Relaxed structures: Pt2Si on Si(001), with segregated Mo

The contact is strained to fit the semiconductor's face, in one or more orientations, and the learned potential PET-MAD chose the terminations. DFT then relaxed each cell, with the semiconductor's middle held.

A periodic cell with two interfaces (Mo2Pt30Si100), relaxed in r2SCAN:
132
Lattice="7.6929 0 0 0 7.6929 0 -3.8604 -1.9406 42.1531" pbc="T T T"
Si 0 1.923 0.68
Si 3.846 1.923 0.68
Si 0 5.77 0.68
Si 3.846 5.77 0.68
Si 1.923 1.923 2.04
Si 5.77 1.923 2.04
Si 1.923 5.77 2.04
Si 5.77 5.77 2.04
Si 1.923 0 3.4
Si 5.77 0 3.4
Si 1.923 3.846 3.4
Si 5.77 3.846 3.4
Si 0 0 4.76
Si 3.846 0 4.76
Si 0 3.846 4.76
Si 3.846 3.846 4.76
Si -0.002 1.941 6.126
Si 3.845 1.941 6.126
Si -0.001 5.751 6.126
Si 3.845 5.751 6.126
Si 1.921 1.96 7.492
Si 5.768 1.959 7.493
Si 1.921 5.725 7.492
Si 5.768 5.725 7.493
Si 1.92 -0.004 8.763
Si 5.766 -0.004 8.766
Si 1.92 3.842 8.948
Si 5.767 3.842 8.948
Si -0.001 -0.006 10.091
Si 3.841 -0.006 10.091
Si -0.003 3.839 10.352
Si 3.843 3.839 10.352
Si -0.007 1.805 11.592
Si 3.846 1.805 11.592
Si -0.007 5.874 11.59
Si 3.845 5.874 11.59
Si 1.919 1.208 12.824
Si 5.765 1.197 12.826
Si 1.919 6.468 12.823
Si 5.765 6.48 12.824
Si 5.764 1.92 15.047
Si 5.764 5.755 15.045
Si 1.917 1.807 15.101
Si 1.917 5.867 15.1
Pt 1.917 3.837 16.373
Pt -0.003 1.894 16.478
Pt 3.837 1.894 16.477
Mo 5.763 3.838 16.523
Pt -0.003 5.78 16.477
Pt 3.837 5.78 16.477
Pt 1.917 -0.01 16.612
Pt 5.763 -0.01 16.573
Si 0.025 3.836 18.045
Si 3.807 3.836 18.045
Si -0.013 -0.01 18.07
Si 3.846 -0.01 18.069
Pt 1.916 3.836 19.538
Pt 1.916 -0.01 19.598
Pt 5.762 -0.01 19.614
Pt -0.005 1.911 19.565
Pt 3.838 1.911 19.565
Pt 5.763 3.836 19.56
Pt -0.005 5.761 19.566
Pt 3.838 5.761 19.565
Si -1.931 1.913 21.077
Si 1.916 1.913 21.077
Si -1.931 5.759 21.077
Si 1.916 5.759 21.077
Pt -1.931 3.836 22.54
Pt -1.93 -0.01 22.593
Pt 1.916 -0.01 22.617
Pt -0.006 1.915 22.589
Pt 3.837 1.915 22.589
Pt 1.916 3.836 22.556
Pt -0.006 5.757 22.589
Pt 3.837 5.757 22.589
Si 0.024 -0.011 24.109
Si 3.808 -0.01 24.109
Si -0.014 3.836 24.085
Si 3.845 3.836 24.085
Pt 1.916 3.836 25.542
Mo -1.931 -0.01 25.632
Pt -1.931 3.836 25.582
Pt -0.005 1.933 25.677
Pt 3.836 1.933 25.677
Pt -0.004 5.74 25.677
Pt 3.835 5.74 25.677
Pt 1.916 -0.011 25.78
Si -1.931 1.908 27.109
Si 1.915 2.019 27.053
Si 1.915 5.652 27.053
Si -1.931 5.765 27.109
Si -1.934 2.63 29.329
Si 1.913 2.617 29.33
Si -1.933 5.04 29.329
Si 1.913 5.05 29.331
Si -0.014 2.021 30.562
Si 3.839 2.021 30.562
Si -0.013 5.646 30.563
Si 3.839 5.646 30.563
Si -0.011 -0.013 31.802
Si 3.835 -0.013 31.802
Si -0.009 3.833 32.062
Si 3.834 3.833 32.062
Si -1.935 -0.014 33.206
Si 1.912 -0.014 33.205
Si -1.935 3.832 33.387
Si 1.912 3.832 33.39
Si -1.936 1.868 34.661
Si 1.911 1.868 34.661
Si -1.936 5.795 34.661
Si 1.911 5.796 34.661
Si -0.012 1.888 36.027
Si 3.834 1.888 36.027
Si -0.012 5.771 36.027
Si 3.834 5.771 36.027
Si -0.014 -0.017 37.393
Si 3.833 -0.017 37.393
Si -0.014 3.829 37.393
Si 3.833 3.829 37.393
Si -1.937 -0.017 38.753
Si 1.909 -0.017 38.753
Si -1.937 3.829 38.753
Si 1.909 3.829 38.753
Si -1.937 1.906 40.113
Si 1.909 1.906 40.113
Si -1.937 5.752 40.113
Si 1.909 5.752 40.113
Si -0.014 1.906 41.473
Si 3.833 1.906 41.473
Si -0.014 5.752 41.473
Si 3.833 5.752 41.473

A periodic cell with two interfaces (Mo2Pt54Si148), relaxed in r2SCAN:
204
Lattice="7.6929 0 0 0 11.5393 0 -0.0078 3.8119 42.3388" pbc="T T T"
Si 0 1.923 0.68
Si 3.846 1.923 0.68
Si 0 5.77 0.68
Si 3.846 5.77 0.68
Si 0 9.616 0.68
Si 3.846 9.616 0.68
Si 1.923 1.923 2.04
Si 5.77 1.923 2.04
Si 1.923 5.77 2.04
Si 5.77 5.77 2.04
Si 1.923 9.616 2.04
Si 5.77 9.616 2.04
Si 1.923 3.846 3.4
Si 5.77 3.846 3.4
Si 1.923 7.693 3.4
Si 5.77 7.693 3.4
Si 1.923 11.539 3.4
Si 5.77 11.539 3.4
Si 0 3.846 4.76
Si 3.846 3.846 4.76
Si 0 7.693 4.76
Si 3.846 7.693 4.76
Si 0 11.539 4.76
Si 3.846 11.539 4.76
Si -0.001 1.903 6.143
Si 3.846 1.903 6.143
Si -0.001 5.768 6.102
Si 3.846 5.768 6.102
Si -0.001 9.634 6.135
Si 3.846 9.634 6.135
Si 1.923 5.762 7.448
Si 5.769 5.763 7.449
Si 1.923 1.874 7.522
Si 5.769 1.869 7.522
Si 1.922 9.658 7.508
Si 5.769 9.655 7.509
Si 1.922 3.837 8.802
Si 5.768 3.836 8.796
Si 1.922 7.695 8.78
Si 5.768 7.694 8.788
Si 1.922 11.527 8.989
Si 5.769 11.521 8.991
Si 3.849 3.83 10.144
Si 7.688 3.83 10.144
Si 0.003 7.693 10.121
Si 3.841 7.692 10.121
Si 0.001 11.514 10.41
Si 3.844 11.514 10.41
Si 3.858 5.775 11.449
Si 7.678 5.775 11.449
Si 3.86 2.031 11.665
Si 7.677 2.031 11.665
Si 0.003 9.453 11.678
Si 3.84 9.453 11.678
Si 5.768 5.707 12.816
Si 1.921 5.76 12.773
Si 1.922 2.408 12.97
Si 5.768 2.477 13.001
Si 1.921 9.031 13.016
Si 5.768 9.028 12.989
Pt 1.92 4.194 14.602
Pt 1.921 7.225 14.688
Pt 5.767 7.296 14.712
Mo 5.767 4.252 14.8
Pt 1.921 1.374 15.068
Si 3.858 5.754 15.052
Si 7.676 5.754 15.052
Pt 1.921 10.124 15.083
Pt 5.767 10.106 15.054
Si -0.002 11.501 15.116
Si 3.843 11.501 15.116
Pt 5.767 12.874 15.071
Si 1.921 2.884 16.99
Si 5.767 2.857 16.969
Pt -0.002 4.306 17.021
Pt 3.844 4.306 17.021
Pt -0.001 7.186 17.005
Pt 3.843 7.186 17.005
Si 1.921 8.615 16.998
Si 5.767 8.621 16.993
Pt -0.003 10.077 17.164
Pt 3.845 10.077 17.164
Pt 0.009 12.938 17.163
Pt 3.832 12.938 17.163
Si 0 5.738 19.049
Si 3.842 5.738 19.049
Pt 1.921 4.281 19.071
Pt 5.767 4.279 19.094
Pt 1.921 7.211 19.081
Pt 5.767 7.202 19.081
Pt 1.921 10.047 19.183
Pt 5.767 10.048 19.179
Si -0.003 11.512 19.191
Si 3.844 11.512 19.191
Pt 1.921 12.974 19.184
Pt 5.767 12.983 19.165
Pt 0.005 4.315 21.118
Pt 3.837 4.315 21.118
Pt 0.004 7.166 21.121
Pt 3.838 7.166 21.121
Si 1.921 2.856 21.17
Si 5.767 2.86 21.168
Si 1.921 8.63 21.178
Si 5.767 8.625 21.176
Pt 3.851 10.085 21.228
Pt 7.683 10.085 21.228
Pt 3.85 12.936 21.225
Pt 7.684 12.936 21.225
Pt 1.921 4.274 23.167
Pt 5.767 4.273 23.164
Si -0.002 5.737 23.155
Si 3.844 5.737 23.155
Pt 1.921 7.21 23.181
Pt 5.767 7.2 23.161
Pt 1.921 10.045 23.251
Pt 5.767 10.046 23.275
Si 3.847 11.504 23.297
Si 7.688 11.504 23.297
Pt 1.921 12.967 23.265
Pt 5.767 12.976 23.265
Pt -0.001 4.297 25.182
Pt 3.843 4.298 25.182
Pt 3.856 7.158 25.183
Pt 7.679 7.158 25.183
Si 5.767 2.836 25.348
Pt -0.002 10.066 25.323
Pt 3.844 10.066 25.323
Pt -0.004 12.945 25.341
Pt 3.845 12.945 25.341
Si 1.921 2.841 25.353
Si 1.921 8.616 25.374
Si 5.767 8.644 25.354
Si -0.002 5.718 27.231
Si 3.845 5.718 27.231
Pt 1.921 4.322 27.293
Pt 5.767 4.341 27.264
Pt 1.921 7.09 27.272
Pt 5.768 7.129 27.274
Si 0.012 11.509 27.293
Si 3.83 11.509 27.293
Mo 1.921 10.006 27.544
Pt 1.921 13.05 27.632
Pt 5.767 9.947 27.741
Pt 5.767 12.978 27.656
Si 5.765 3.242 29.328
Si 1.919 8.229 29.342
Si 1.918 3.24 29.356
Si 5.765 8.16 29.373
Si 1.919 11.459 29.527
Si 5.765 11.511 29.57
Si 3.846 3.66 30.666
Si 7.683 3.66 30.666
Si 0.01 7.778 30.677
Si 3.827 7.778 30.677
Si 0.008 11.523 30.894
Si 3.829 11.523 30.893
Si -0.006 5.721 31.931
Si 3.843 5.721 31.931
Si -0.002 9.576 32.196
Si 3.838 9.576 32.196
Si 3.845 13.439 32.222
Si 7.683 13.439 32.222
Si 1.918 5.726 33.35
Si 5.764 5.732 33.351
Si 1.918 9.578 33.544
Si 5.764 9.58 33.537
Si 1.917 13.435 33.555
Si 5.764 13.437 33.562
Si 1.917 3.857 34.831
Si 5.763 3.861 34.832
Si 1.917 7.612 34.818
Si 5.763 7.617 34.818
Si 1.917 11.503 34.892
Si 5.763 11.502 34.892
Si -0.007 3.831 36.204
Si 3.84 3.831 36.204
Si -0.007 7.64 36.197
Si 3.84 7.64 36.197
Si -0.006 11.504 36.238
Si 3.839 11.504 36.238
Si 3.839 5.735 37.579
Si 7.685 5.735 37.579
Si 3.839 9.582 37.579
Si 7.685 9.582 37.579
Si 3.839 13.428 37.579
Si 7.685 13.428 37.579
Si 1.915 5.735 38.939
Si 5.762 5.735 38.939
Si 1.915 9.582 38.939
Si 5.762 9.582 38.939
Si 1.915 13.428 38.939
Si 5.762 13.428 38.939
Si 1.915 3.812 40.299
Si 5.762 3.812 40.299
Si 1.915 7.658 40.299
Si 5.762 7.658 40.299
Si 1.915 11.505 40.299
Si 5.762 11.505 40.299
Si -0.008 3.812 41.659
Si 3.839 3.812 41.659
Si -0.008 7.658 41.659
Si 3.839 7.658 41.659
Si -0.008 11.505 41.659
Si 3.839 11.505 41.659

A periodic cell with two interfaces (Mo2Pt54Si142), relaxed in r2SCAN:
198
Lattice="3.8464 3.8464 0 -11.5393 11.5393 0 -2.978 2.9739 40.525" pbc="T T T"
Si 0 1.923 0.68
Si -3.846 5.77 0.68
Si 0 5.77 0.68
Si -7.693 9.616 0.68
Si -3.846 9.616 0.68
Si -7.693 13.463 0.68
Si -1.923 1.923 2.04
Si -5.77 5.77 2.04
Si -1.923 5.77 2.04
Si -9.616 9.616 2.04
Si -5.77 9.616 2.04
Si -9.616 13.463 2.04
Si -1.923 3.846 3.4
Si 1.923 3.846 3.4
Si -5.77 7.693 3.4
Si -1.923 7.693 3.4
Si -9.616 11.539 3.4
Si -5.77 11.539 3.4
Si -3.846 3.846 4.76
Si 0 3.846 4.76
Si -7.693 7.693 4.76
Si -3.846 7.693 4.76
Si -11.539 11.539 4.76
Si -7.693 11.539 4.76
Si 0.017 1.912 6.133
Si -3.874 5.769 6.108
Si 0.024 5.76 6.09
Si -7.71 9.623 6.121
Si -3.843 9.625 6.124
Si -7.675 13.462 6.147
Si -1.914 5.755 7.39
Si 1.925 5.734 7.474
Si -5.778 5.781 7.506
Si -9.594 9.623 7.54
Si -5.785 9.681 7.457
Si -9.596 13.429 7.515
Si -1.939 3.857 8.75
Si -1.947 7.624 8.782
Si -5.771 7.778 8.794
Si 1.923 3.814 8.855
Si -9.575 11.528 8.947
Si -5.774 11.549 8.918
Si -0.057 3.735 10.132
Si -0.005 7.615 10.105
Si -3.85 7.676 10.132
Si -7.649 7.663 10.213
Si -7.692 15.326 10.243
Si -7.652 11.584 10.387
Si -4.66 5.811 11.324
Si 0.103 5.676 11.43
Si -3.23 9.574 11.424
Si -0.147 1.863 11.575
Si -7.957 9.537 11.583
Si -7.926 13.619 11.869
Pt -3.134 4.259 12.407
Pt 1.85 5.537 12.981
Pt -10.029 14.375 12.957
Pt -9.67 9.963 13.089
Mo -7.234 11.511 13.07
Pt -1.131 6.012 13.438
Pt -5.903 6.797 13.401
Si -6.298 9.149 13.372
Pt -3.974 8.708 13.498
Si -3.513 6.322 13.579
Si -9.509 12.245 13.618
Si -0.942 3.673 13.684
Si -8.839 15.472 15.21
Si -6.007 12.61 15.256
Pt -7.453 8.3 15.354
Pt -5.587 10.276 15.376
Pt 0.35 4.405 15.534
Si -0.078 6.876 15.468
Pt -2.529 7.314 15.547
Si -3.069 9.779 15.479
Pt -8.373 13.045 15.541
Pt -4.477 5.371 15.558
Pt -10.384 11.169 15.559
Pt -1.578 2.445 15.674
Si -6.426 9.198 17.442
Pt -1.061 5.876 17.538
Pt -5.921 6.826 17.549
Pt -4.015 8.765 17.467
Pt -8.82 9.625 17.457
Pt -6.883 11.584 17.539
Pt -9.69 14.483 17.525
Si -0.545 3.441 17.593
Pt -2.985 3.954 17.577
Si -3.503 6.352 17.558
Si -9.265 12.046 17.58
Pt -11.628 12.532 17.618
Pt -5.381 10.086 19.546
Pt -1.486 2.411 19.583
Pt 0.453 4.332 19.595
Pt -4.387 5.313 19.588
Si -0.045 6.754 19.584
Pt -2.466 7.252 19.577
Pt -7.336 8.21 19.556
Si -2.981 9.632 19.557
Pt -10.128 11.002 19.619
Si -5.859 12.478 19.589
Pt -8.252 12.956 19.632
Si -8.706 15.356 19.617
Si -0.449 3.297 21.613
Pt -2.847 3.816 21.592
Pt -0.925 5.74 21.631
Si -3.36 6.257 21.576
Pt -5.806 6.712 21.552
Si -6.291 9.072 21.596
Pt -6.755 11.454 21.639
Pt -11.514 12.418 21.625
Pt -3.853 8.651 21.651
Pt -8.713 9.519 21.718
Si -9.143 11.911 21.735
Pt -9.575 14.324 21.708
Pt -4.362 5.224 23.492
Pt -1.435 2.327 23.61
Pt 0.507 4.275 23.623
Pt -2.4 7.152 23.634
Pt -7.173 7.949 23.614
Pt -5.296 9.962 23.635
Si 0.071 6.726 23.701
Si -8.564 15.275 23.694
Pt -10.043 10.887 23.823
Pt -8.072 12.758 23.797
Si -5.737 12.33 23.907
Si -2.869 9.499 24
Si -3.137 5.863 25.483
Si -0.494 3.296 25.591
Si -6.114 8.834 25.556
Pt -0.799 5.676 25.73
Pt -9.645 14.376 25.673
Si -9.204 12.055 25.801
Pt -11.557 12.447 25.77
Pt -8.396 8.678 26.077
Mo -6.844 11.111 26.094
Pt -3.979 8.321 26.207
Pt -1.276 8.657 26.181
Pt -2.559 3.678 26.762
Si -4.739 10.422 27.296
Si -4.951 6.66 27.588
Si -8.822 10.392 27.582
Si -1.14 6.911 27.738
Si -8.787 15.124 27.746
Si -12.548 13.693 27.848
Si -6.775 10.703 28.776
Si -3.03 10.658 28.918
Si -3.082 6.752 29.035
Si -10.696 10.709 28.953
Si -10.686 14.507 29.039
Si 0.796 6.806 29.067
Si -6.835 8.778 30.21
Si -6.81 12.582 30.244
Si -3.008 8.734 30.308
Si -2.966 4.872 30.422
Si -10.583 12.585 30.375
Si -10.742 16.407 30.394
Si -8.738 8.771 31.62
Si -4.937 8.758 31.643
Si -1.093 8.733 31.695
Si -12.582 12.582 31.664
Si -8.676 12.577 31.707
Si -1.072 4.906 31.787
Si -4.932 6.832 33.024
Si -8.73 10.653 33.042
Si -4.905 10.684 33.002
Si -8.726 14.516 33.043
Si -1.082 6.841 33.095
Si -12.596 14.483 33.068
Si -3.015 6.827 34.412
Si 0.862 6.821 34.418
Si -10.656 10.67 34.405
Si -6.812 10.667 34.398
Si -2.996 10.67 34.395
Si -10.659 14.507 34.404
Si -2.978 4.897 35.765
Si -6.824 8.744 35.765
Si -2.978 8.744 35.765
Si -10.671 12.59 35.765
Si -6.824 12.59 35.765
Si -10.671 16.436 35.765
Si -4.901 4.897 37.125
Si -1.055 4.897 37.125
Si -8.748 8.744 37.125
Si -4.901 8.744 37.125
Si -12.594 12.59 37.125
Si -8.748 12.59 37.125
Si -4.901 6.82 38.485
Si -1.055 6.82 38.485
Si -8.748 10.667 38.485
Si -4.901 10.667 38.485
Si -12.594 14.513 38.485
Si -8.748 14.513 38.485
Si -2.978 2.974 39.845
Si -6.824 6.82 39.845
Si -2.978 6.82 39.845
Si -10.671 10.667 39.845
Si -6.824 10.667 39.845
Si -10.671 14.513 39.845

A periodic cell with two interfaces (Mo2Pt41Si110), relaxed in r2SCAN:
153
Lattice="3.8464 7.6929 0 -7.6929 3.8464 0 0.4836 -3.0544 37.5909" pbc="T T T"
Si -3.846 1.923 0.68
Si 0 1.923 0.68
Si -3.846 5.77 0.68
Si 0 5.77 0.68
Si -3.846 9.616 0.68
Si -1.923 1.923 2.04
Si -5.77 5.77 2.04
Si -1.923 5.77 2.04
Si 1.923 5.77 2.04
Si -1.923 9.616 2.04
Si -5.77 3.846 3.4
Si -1.923 3.846 3.4
Si 1.923 3.846 3.4
Si -1.923 7.693 3.4
Si 1.923 7.693 3.4
Si 0 0 4.76
Si -3.846 3.846 4.76
Si 0 3.846 4.76
Si -3.846 7.693 4.76
Si 0 7.693 4.76
Si -3.869 1.924 6.124
Si 0.01 1.92 6.11
Si -3.851 5.773 6.127
Si 0.011 5.767 6.132
Si -3.873 9.617 6.127
Si -1.924 1.868 7.449
Si -5.774 5.764 7.477
Si -1.92 5.783 7.461
Si 1.914 5.756 7.513
Si -1.954 9.693 7.487
Si -1.908 3.757 8.811
Si 1.887 3.811 8.848
Si -1.894 7.769 8.801
Si -5.745 3.894 8.902
Si 1.942 7.686 8.872
Si -0.006 3.798 10.25
Mo -1.924 5.763 10.191
Si -3.897 7.605 10.201
Si 0.03 7.758 10.229
Si 0.011 0.055 10.254
Si -3.82 3.787 10.28
Si -3.779 9.584 11.442
Si 0.111 5.819 11.625
Si -0.2 1.939 11.684
Si -3.778 1.879 11.765
Si -3.721 5.701 11.817
Pt -5.187 3.887 12.507
Pt 1.953 2.727 12.554
Pt 2.053 5.38 12.807
Pt -2.111 9.02 12.989
Pt -1.786 6.181 13.055
Pt -1.935 1.917 13.301
Si 1.895 7.225 14.099
Si -3.706 7.571 14.067
Si -1.353 4.254 14.185
Si 1.156 1.358 14.255
Si -4.31 2.407 14.311
Pt 0.271 5.742 15.395
Pt 2.982 5.365 15.623
Pt -0.455 0.356 15.736
Pt -3.177 0.734 15.743
Pt -0.084 3.03 15.75
Pt -2.427 6.123 15.778
Pt -5.105 6.52 15.757
Pt -2.017 8.797 15.812
Pt -2.801 3.433 15.882
Pt -5.48 3.805 15.881
Si 1.418 4.339 17.181
Si -0.808 7.175 17.206
Si -1.609 1.878 17.306
Si -7.08 2.598 17.291
Si -3.986 5.005 17.337
Pt -0.498 0.356 18.807
Pt -3.188 0.722 18.75
Pt -0.079 3.059 18.779
Pt -2.801 3.403 18.827
Pt 2.936 5.385 18.831
Pt 0.295 5.754 18.83
Pt -2.407 6.116 18.768
Pt -5.123 6.534 18.817
Pt -2.029 8.788 18.795
Pt -5.494 3.784 18.865
Si 1.036 1.467 20.334
Si -1.228 4.574 20.26
Si -3.599 7.719 20.304
Si -4.301 2.138 20.373
Si 1.765 7.051 20.434
Pt -2.425 6.12 21.699
Pt -0.093 3.056 21.821
Pt -2.791 3.404 21.764
Pt -5.499 3.776 21.821
Pt -5.099 6.508 21.843
Pt -0.493 0.386 21.946
Pt 2.974 5.403 21.868
Pt 0.272 5.751 21.86
Pt -2.047 8.805 21.86
Pt -3.204 0.746 22.281
Si -3.876 4.994 23.232
Si 1.437 4.146 23.272
Si -1.017 6.977 23.445
Si -1.581 2.258 23.5
Si 0.542 -1.213 23.562
Pt -1.512 4.653 24.28
Pt -5.281 1.198 24.602
Pt -5.473 4.079 24.621
Pt -1.347 0.4 24.782
Pt 2.439 5.339 24.918
Si -3.405 4.597 25.808
Si -3.304 0.833 25.945
Si 0.307 4.635 25.856
Si -3.337 8.475 25.954
Si 0.53 0.74 26.161
Si -3.325 2.778 27.342
Si 0.476 2.771 27.316
Si -3.368 6.481 27.272
Si 0.475 6.503 27.309
Mo -5.265 0.794 27.438
Si 0.455 -1.175 27.489
Si -1.425 2.7 28.71
Si 2.417 2.759 28.661
Si -1.466 6.454 28.742
Si -1.501 -1.167 28.759
Si -5.22 2.794 28.83
Si -5.28 0.79 30.137
Si -1.458 0.78 30.082
Si -1.435 4.581 30.133
Si 2.4 4.623 30.107
Si -5.305 4.732 30.107
Si -3.355 0.79 31.467
Si 0.459 0.792 31.459
Si -3.375 4.645 31.468
Si 0.494 4.632 31.478
Si -3.369 8.486 31.461
Si 0.484 -1.131 32.831
Si -3.363 2.715 32.831
Si 0.484 2.715 32.831
Si -3.363 6.562 32.831
Si 0.484 6.562 32.831
Si -1.44 -1.131 34.191
Si -5.286 2.715 34.191
Si -1.44 2.715 34.191
Si 2.407 2.715 34.191
Si -1.44 6.562 34.191
Si -5.286 0.792 35.551
Si -1.44 0.792 35.551
Si -5.286 4.639 35.551
Si -1.44 4.639 35.551
Si 2.407 4.639 35.551
Si -3.363 0.792 36.911
Si 0.484 0.792 36.911
Si -3.363 4.639 36.911
Si 0.484 4.639 36.911
Si -3.363 8.485 36.911
